Relaxed surfaces of MoRbAl7Ag7F32 (P1)

Miller indices refer to the conventional cell with roughly a = 10.0 Å, b = 10.0 Å, c = 9.2 Å, alpha = 122.2°, beta = 56.9°, gamma = 89.5°. A slab's termination, or an adsorbate's site, needn't be the most stable one. Unless it was free, the lattice is the bulk crystal's, which may come from another functional.

A (001) slab (14 Ag, 14 Al, 64 F, 2 Mo and 2 Rb atoms, net moment 6 μB), relaxed in r2SCAN with the first 24 atoms held:
96
Lattice="9.9679 0 0 0.0887 10.078 0 0 0 27.8762" pbc="T T F"
F 6.717 2.731 12.644
F 0.291 0.073 12.686
F 4.765 0.618 12.718
F 2.279 2.049 12.726
F 7.258 7.233 12.659
F 1.629 7.794 12.748
F 9.748 5.6 12.751
F 5.331 5.163 12.98
Ag 2.582 9.9 13.828
Rb 9.779 2.618 13.889
Ag 7.45 5.06 13.928
Ag 9.251 8.17 13.89
Ag 4.257 3.078 13.988
Ag 4.982 7.495 14.127
Ag 6.58 0.729 14.198
Ag 1.774 5.76 14.152
F 8.765 0.305 15.051
F 2.112 3.503 15.24
F 9.375 5 15.257
F 3.952 5.465 15.284
F 2.675 7.856 15.251
F 6.963 8.389 15.303
F 4.535 10.001 15.267
F 7.43 2.842 15.361
Rb 5.065 7.574 8.025
Ag 7.027 0.408 8.561
Ag 2.023 5.414 8.615
Ag 9.965 2.543 8.739
F 4.257 5.255 9.041
F 7.704 2.579 9.238
F 9.273 0.3 9.295
F 9.814 4.881 9.28
F 7.358 8.298 9.267
F 4.859 9.923 9.258
F 2.189 3.139 9.357
F 2.757 7.593 9.405
F 5.834 3.611 10.426
F 6.287 6.42 10.392
F 1.174 1.231 10.613
F 0.828 8.762 10.561
F 3.735 1.668 10.666
F 8.779 6.714 10.688
F 6.283 1.128 10.776
F 1.326 6.177 10.867
Al 9.738 0.135 11.003
Al 4.714 0.19 10.997
Al 7.246 2.663 10.97
Mo 4.767 5.223 11.017
Al 9.738 5.229 11.031
Al 7.338 7.777 10.963
Al 2.255 2.608 11.056
Al 2.233 7.781 11.079
F 8.243 4.189 11.22
F 5.824 8.775 11.308
F 3.269 9.289 11.289
F 8.706 1.635 11.397
F 0.761 3.685 11.369
F 8.394 9.174 11.434
F 3.224 4.029 11.621
F 3.68 6.843 11.697
F 1.012 1.527 16.34
F 0.627 8.784 16.341
F 3.497 1.862 16.605
F 5.466 3.9 16.573
F 5.904 6.441 16.568
F 1.049 6.349 16.684
F 8.466 6.895 16.68
F 5.962 1.344 16.822
Al 2.011 2.932 16.906
Al 2.091 7.851 16.922
Al 4.448 0.323 16.988
Mo 9.418 0.344 16.971
Al 6.929 2.901 17.041
Al 4.461 5.398 16.982
Al 9.479 5.375 16.976
Al 6.923 7.873 17.007
F 0.509 3.89 17.224
F 7.908 4.448 17.226
F 2.971 9.458 17.153
F 5.466 8.89 17.331
F 3.055 4.324 17.403
F 3.498 6.859 17.403
F 7.92 9.287 17.52
F 8.372 1.973 17.557
F 2.02 2.391 18.598
F 1.595 7.987 18.615
F 4.35 0.679 18.73
F 4.946 5.256 18.684
F 9.469 5.712 18.718
F 7.014 7.371 18.718
F 6.488 3.005 18.764
F 9.892 0.173 18.967
Ag 4.218 3.014 19.278
Ag 9.298 7.986 19.284
Ag 2.174 0.131 19.435
Ag 7.182 5.182 19.483

A (010) slab (14 Ag, 14 Al, 64 F, 2 Mo and 2 Rb atoms, net moment 6 μB), relaxed in r2SCAN with the first 45 atoms held:
96
Lattice="8.9846 0 0 3.5748 8.5034 0 0 0 31.5781" pbc="T T F"
F 2.657 2.945 12.26
F 8.679 7.148 12.281
Rb 8.257 2.665 12.633
Al 5.274 0.378 12.778
Al 2.518 4.715 12.784
Ag 6.127 6.68 13.086
F 5.472 2.132 13.218
F 11.405 6.456 13.379
F 4.186 4.646 13.515
F 8.852 0.225 13.816
F 3.894 0.162 13.876
F 6.764 4.467 14.135
F 9.939 8.415 14.181
F 1.748 4.138 14.259
Ag 1.779 1.391 14.5
Mo 5.182 3.399 14.806
Al 11.472 7.643 14.804
Ag 8.692 5.214 15.319
F 8.626 2.66 15.39
F 4.051 6.886 15.365
F 3.562 2.424 15.57
F 10.553 6.549 15.82
F 6.5 6.683 15.758
F 6.177 2.133 16.089
F 7.96 0.34 16.229
F 4.914 4.663 16.379
Ag 4.248 0.1 16.573
Al 7.842 2.083 16.847
Al 5.081 6.43 16.794
Ag 2.326 4.121 17.024
F 5.218 8.159 17.337
F 7.642 3.854 17.365
F 9.476 1.961 17.63
F 8.659 6.17 17.649
F 3.63 6.191 17.782
F 2.92 1.672 18.085
F 6.175 5.886 18.165
F 7.064 1.573 18.345
Ag 10.57 7.526 18.284
Al 1.482 0.864 18.706
Al 7.754 5.1 18.714
F 4.9 0.111 19.082
Ag 4.96 2.643 19.09
F 9.327 4.324 19.244
F 0.045 0.043 19.301
F 8.749 1.78 7.873
F 10.411 3.733 7.927
F 5.979 5.78 8.444
Al 9.116 3.114 8.892
Ag 2.926 5.193 8.925
F 4.141 7.407 8.919
Ag 7.432 0.37 9.187
Al 5.847 7.186 9.4
F 2.518 0.439 9.483
F 8.893 4.805 9.468
F 7.568 2.778 9.74
F 7.635 7.047 9.843
F 3.629 2.791 9.854
F 10.174 6.845 10.123
F 1.109 2.484 10.223
Ag 5.534 4.074 10.275
Al 8.777 6.004 10.83
Al 2.672 1.72 10.853
F 5.375 6.669 10.966
F 3.286 5.238 11.291
F 4.161 0.903 11.447
Ag 3.282 7.785 11.431
F 7.414 5.094 11.486
F 6.679 0.575 11.718
F 1.655 0.717 11.889
F 9.886 4.939 11.916
F 2.853 4.057 19.496
F 6.771 4.056 19.793
F 6.086 8.288 19.756
F 1.348 2.056 20.066
F 7.813 6.318 20.072
Rb 4.457 6.141 20.547
Al 10.475 3.813 20.613
Al 7.714 8.068 20.58
Ag 7.634 1.568 20.797
F 4.061 1.379 21.085
F 10.629 5.559 21.176
F 9.367 7.92 21.324
F 9.116 3.447 21.669
F 2.689 3.265 21.888
F 6.82 7.61 22.013
F 12.116 8.12 22.198
Al 4.315 2.551 22.445
Ag 7.197 4.661 22.445
F 5.986 2.04 22.5
F 4.866 4.202 22.494
Ag 1.566 0.677 22.795
Mo 10.477 6.933 22.796
F 8.901 5.862 23.345
F 3.525 1.736 23.703
F 11.097 7.148 24.551
